Relaxed crystal structures

Mn8Co16Si7B (Fm-3m), relaxed in r2SCAN:
{"group": "Fm-3m", "cell": {"a": 11.105}, "sites": [["B", "4a", 0, 0, 0], ["Si", "4b", 0.5, 0.5, 0.5], ["Si", "24d", 0, 0.25, 0.25], ["Mn", "24e", 0.2487, 0, 0], ["Mn", "8c", 0.25, 0.25, 0.25], ["Co", "32f", 0.1227, 0.1227, 0.1227], ["Co", "32f", 0.3751, 0.3751, 0.3751]]}

Mn7FeCo16Si8 (Fm-3m), relaxed in r2SCAN:
{"group": "Fm-3m", "cell": {"a": 11.171}, "sites": [["Fe", "4a", 0, 0, 0], ["Mn", "4b", 0.5, 0.5, 0.5], ["Mn", "24d", 0, 0.25, 0.25], ["Si", "24e", 0.2514, 0, 0], ["Si", "8c", 0.25, 0.25, 0.25], ["Co", "32f", 0.1237, 0.1237, 0.1237], ["Co", "32f", 0.3748, 0.3748, 0.3748]]}

ScMn7Co16Si8 (Fm-3m), relaxed in r2SCAN:
{"group": "Fm-3m", "cell": {"a": 11.228}, "sites": [["Sc", "4a", 0, 0, 0], ["Mn", "4b", 0.5, 0.5, 0.5], ["Mn", "24d", 0, 0.25, 0.25], ["Si", "24e", 0.2528, 0, 0], ["Si", "8c", 0.25, 0.25, 0.25], ["Co", "32f", 0.1273, 0.1273, 0.1273], ["Co", "32f", 0.3749, 0.3749, 0.3749]]}
